Relaxed crystal structures

Au2MnAl (P4/mmm), relaxed in r2SCAN:
{"group": "P4/mmm", "cell": {"a": 3.129, "c": 6.628}, "sites": [["Au", "2h", 0.5, 0.5, 0.2359], ["Al", "1a", 0, 0, 0], ["Mn", "1b", 0, 0, 0.5]]}

Au2BeAl (P21), relaxed in PBE:
{"group": "P2_1", "cell": {"a": 4.965, "b": 4.757, "c": 5.135, "beta": 96.13}, "sites": [["Au", "2a", 0.1371, 0.15, 0.9144], ["Au", "2a", 0.327, 0.8526, 0.4327], ["Be", "2a", 0.8493, 0.8506, 0.5696], ["Al", "2a", 0.6462, 0.142, 0.1041]]}

Au2MnAl (P4/mmm), relaxed in r2SCAN:
{"group": "P4/mmm", "cell": {"a": 4.331, "c": 3.437}, "sites": [["Au", "2e", 0, 0.5, 0.5], ["Mn", "1a", 0, 0, 0], ["Al", "1c", 0.5, 0.5, 0]]}

Au2MnAl (Pmma), relaxed in r2SCAN:
{"group": "Pmma", "cell": {"a": 4.439, "b": 3.281, "c": 8.935}, "sites": [["Mn", "2e", 0.25, 0, 0.1189], ["Al", "2e", 0.25, 0, 0.6269], ["Au", "2f", 0.25, 0.5, 0.3799], ["Au", "2f", 0.25, 0.5, 0.8626]]}

Au2MnAl (Cmmm), relaxed in r2SCAN:
{"group": "Cmmm", "cell": {"a": 6.643, "b": 18.711, "c": 3.129}, "sites": [["Mn", "2a", 0, 0, 0], ["Mn", "4i", 0, 0.1617, 0], ["Al", "2b", 0.5, 0, 0], ["Al", "4i", 0, 0.3283, 0], ["Au", "8q", 0.2692, 0.0839, 0.5], ["Au", "4f", 0.25, 0.25, 0.5]]}
